Relaxed structures: R-3c Ni3C(01-12) on Pbcn Mo2C(010)

1 cell of Ni3C(01-12) on 1 of Mo2C(010), with [2-1-10] along [100]; the film is strained by +4.1% and +3.8% in the plane and −2.8% along its normal. The learned potential PET-MAD placed the film on the substrate, for up to three pairs of terminations. DFT then relaxed up to 6 Å on each side of the interface, with the rest of the substrate held and the rest of the film rigid, and the same atoms of each slab alone.

The interface (16 C, 16 Mo and 24 Ni atoms), relaxed in r2SCAN+rVV10:
56
Lattice="4.7209 0 0 0 5.2073 0 0 0 38.4" pbc="T T F"
C 2.359 3.9 7.394
Mo 3.609 0.239 7.727
Mo 1.107 2.352 7.729
C 2.36 1.297 8.924
Mo 3.623 3.008 8.941
Mo 1.098 4.793 8.94
Mo 3.509 0.425 10.517
Mo 1.21 2.175 10.516
C 0 3.903 10.525
C 0 1.301 11.984
Mo 3.513 3.016 11.982
Mo 1.206 4.793 11.985
Mo 3.572 0.414 13.524
Mo 1.155 2.188 13.524
C 2.359 3.907 13.53
C 2.365 1.3 15.002
Mo 3.58 3.022 14.982
Mo 1.142 4.796 14.989
Mo 3.494 0.376 16.549
Mo 1.225 2.206 16.54
C 0.037 3.914 16.578
Mo 3.431 2.978 17.892
C 4.71 1.291 17.998
Mo 1.305 4.834 17.995
Ni 3.697 0.266 19.199
Ni 0.954 2.371 19.171
Ni 2.716 3.435 20.378
Ni 1.802 0.627 20.637
C 1.205 2.393 20.99
C 3.505 5.04 20.984
Ni 0.307 4.006 21.435
Ni 4.315 1.472 21.478
Ni 2.085 2.21 22.595
Ni 2.772 4.718 22.636
Ni 0.498 0.26 23.65
Ni 4.426 2.853 23.676
C 1.28 1.897 24.225
C 3.657 4.505 24.228
Ni 2.854 0.945 24.764
Ni 2.072 3.55 24.762
Ni 0.441 1.671 25.848
Ni 4.486 4.273 25.848
Ni 2.849 2.355 26.925
Ni 2.081 4.959 26.923
C 1.273 1.397 27.463
C 3.657 4.001 27.464
Ni 4.433 0.443 28.03
Ni 0.496 3.045 28.031
Ni 2.076 1.128 29.079
Ni 2.851 3.737 29.079
Ni 4.438 1.847 30.309
Ni 0.48 4.451 30.311
C 1.255 0.893 30.777
C 3.665 3.495 30.783
Ni 2.059 2.566 31.035
Ni 2.857 5.165 31.041

The strained slab of R-3c Ni3C(01-12) alone (8 C and 24 Ni atoms), relaxed in r2SCAN+rVV10:
32
Lattice="4.7209 0 0 0 5.2073 0 0 0 25.6" pbc="T T F"
Ni 0.274 2.575 7.022
Ni 4.66 5.178 7.023
Ni 2.074 0.743 8.014
Ni 2.86 3.346 8.015
C 1.281 2.405 8.456
C 3.651 5.009 8.457
Ni 4.434 1.424 9.12
Ni 0.498 4.028 9.121
Ni 2.092 2.147 10.134
Ni 2.837 4.752 10.133
Ni 0.51 0.232 11.243
Ni 4.415 2.836 11.242
C 1.282 1.893 11.76
C 3.643 4.496 11.76
Ni 2.853 0.936 12.302
Ni 2.071 3.54 12.301
Ni 0.44 1.662 13.387
Ni 4.484 4.264 13.387
Ni 2.848 2.346 14.463
Ni 2.08 4.949 14.461
C 1.271 1.387 15.002
C 3.656 3.991 15.003
Ni 4.431 0.433 15.569
Ni 0.494 3.036 15.57
Ni 2.074 1.119 16.618
Ni 2.849 3.728 16.617
Ni 4.436 1.837 17.848
Ni 0.478 4.441 17.85
C 1.253 0.883 18.315
C 3.663 3.486 18.322
Ni 2.058 2.557 18.574
Ni 2.855 5.155 18.58

The interface (16 C, 16 Mo and 24 Ni atoms), relaxed in r2SCAN+rVV10:
56
Lattice="4.7209 0 0 0 5.2073 0 0 0 38.4" pbc="T T F"
C 2.359 1.304 7.452
Mo 3.339 3.021 7.673
Mo 1.391 4.79 7.674
Mo 3.511 0.409 9.045
Mo 1.208 2.192 9.046
C 0.002 3.905 8.981
C 4.72 1.301 10.527
Mo 3.523 3.012 10.5
Mo 1.195 4.797 10.502
Mo 3.566 0.409 12.045
Mo 1.155 2.193 12.046
C 2.361 3.904 12.038
C 2.361 1.3 13.526
Mo 3.571 3.01 13.52
Mo 1.155 4.795 13.521
Mo 3.519 0.423 15.08
Mo 1.21 2.18 15.086
C 4.718 3.9 15.052
Mo 3.519 2.999 16.527
Mo 1.22 4.798 16.496
C 0.022 1.303 16.599
Mo 3.44 0.412 18.008
Mo 1.284 2.167 18.075
C 2.346 3.895 18.172
Ni 0.926 4.856 19.088
Ni 3.758 3.016 19.178
Ni 2.599 0.991 20.369
Ni 1.777 3.342 20.657
C 1.124 5.115 20.923
C 3.467 2.562 20.951
Ni 0.259 1.541 21.345
Ni 4.248 4.236 21.396
Ni 2.024 4.957 22.544
Ni 2.748 2.236 22.61
Ni 4.396 0.378 23.623
Ni 0.468 2.992 23.598
C 3.635 2.029 24.19
C 1.249 4.627 24.179
Ni 2.047 1.073 24.721
Ni 2.829 3.675 24.722
Ni 4.46 1.796 25.806
Ni 0.416 4.402 25.807
Ni 2.056 2.482 26.881
Ni 2.824 5.086 26.883
C 3.632 1.524 27.423
C 1.247 4.127 27.422
Ni 0.47 0.568 27.99
Ni 4.407 3.173 27.988
Ni 2.825 1.26 29.037
Ni 2.05 3.859 29.037
Ni 0.454 1.974 30.269
Ni 4.412 4.577 30.267
C 3.639 1.018 30.742
C 1.229 3.624 30.735
Ni 2.033 0.089 30.994
Ni 2.831 2.688 31

The interface (16 C, 16 Mo and 24 Ni atoms), relaxed in r2SCAN+rVV10:
56
Lattice="4.7209 0 0 0 5.2073 0 0 0 38.4" pbc="T T F"
C 2.359 1.304 7.377
Mo 3.339 3.021 7.599
Mo 1.391 4.79 7.6
C 0.002 3.905 8.907
Mo 3.511 0.409 8.971
Mo 1.208 2.192 8.972
Mo 3.523 3.012 10.425
Mo 1.195 4.797 10.427
C 4.72 1.301 10.453
Mo 3.566 0.409 11.97
Mo 1.155 2.193 11.971
C 2.361 3.904 11.963
C 2.367 1.3 13.444
Mo 1.15 4.801 13.435
Mo 3.563 3.017 13.454
Mo 3.508 0.429 15.005
Mo 1.204 2.187 14.982
C 4.716 3.916 14.974
Mo 1.201 4.833 16.41
C 4.692 1.308 16.514
Mo 3.518 3.018 16.457
Mo 1.204 2.255 17.959
C 2.38 3.945 17.969
Mo 3.612 0.371 18.075
Ni 1.303 5.041 19.038
Ni 3.399 2.96 19.275
C 1.747 1.632 19.779
C 4.378 4.509 19.891
Ni 4.679 1.046 20.498
Ni 0.877 3.276 20.587
Ni 2.492 1.599 21.435
Ni 3.201 4.27 21.369
Ni 0.794 4.937 22.543
Ni 4.676 2.313 22.63
C 1.579 1.386 23.054
C 3.917 3.999 23.06
Ni 3.139 0.429 23.599
Ni 2.333 3.061 23.567
Ni 0.734 1.134 24.683
Ni 0.058 3.736 24.683
Ni 3.151 1.859 25.771
Ni 2.362 4.462 25.771
C 1.577 0.909 26.313
C 3.936 3.513 26.313
Ni 0.795 2.559 26.834
Ni 4.717 5.164 26.832
Ni 2.391 0.643 27.935
Ni 3.122 3.248 27.936
Ni 4.718 1.374 28.961
Ni 0.798 3.977 28.959
C 1.566 0.397 29.614
C 3.95 3.001 29.615
Ni 2.357 2.06 30.043
Ni 3.159 4.664 30.047
Ni 0.553 0.212 31.05
Ni 0.243 2.819 31.052

The strained slab of R-3c Ni3C(01-12) alone (8 C and 24 Ni atoms), relaxed in r2SCAN+rVV10:
32
Lattice="4.7209 0 0 0 5.2073 0 0 0 25.6" pbc="T T F"
Ni 2.331 0.267 7.048
Ni 3.135 2.871 7.048
C 1.532 1.95 7.289
C 3.934 4.554 7.289
Ni 4.708 1.002 7.732
Ni 0.758 3.606 7.731
Ni 2.338 1.692 8.995
Ni 3.128 4.296 8.995
Ni 4.702 2.372 10.01
Ni 0.763 4.976 10.011
C 1.537 1.413 10.598
C 3.927 4.016 10.597
Ni 3.11 0.451 11.156
Ni 2.354 3.055 11.155
Ni 0.709 1.153 12.21
Ni 0.033 3.755 12.21
Ni 3.126 1.878 13.298
Ni 2.337 4.481 13.298
C 1.552 0.928 13.839
C 3.911 3.532 13.84
Ni 0.77 2.579 14.361
Ni 4.692 5.183 14.359
Ni 2.366 0.662 15.462
Ni 3.097 3.268 15.463
Ni 4.694 1.394 16.488
Ni 0.773 3.996 16.486
C 1.541 0.416 17.141
C 3.925 3.02 17.142
Ni 2.332 2.079 17.57
Ni 3.134 4.683 17.573
Ni 0.528 0.231 18.577
Ni 0.218 2.838 18.579
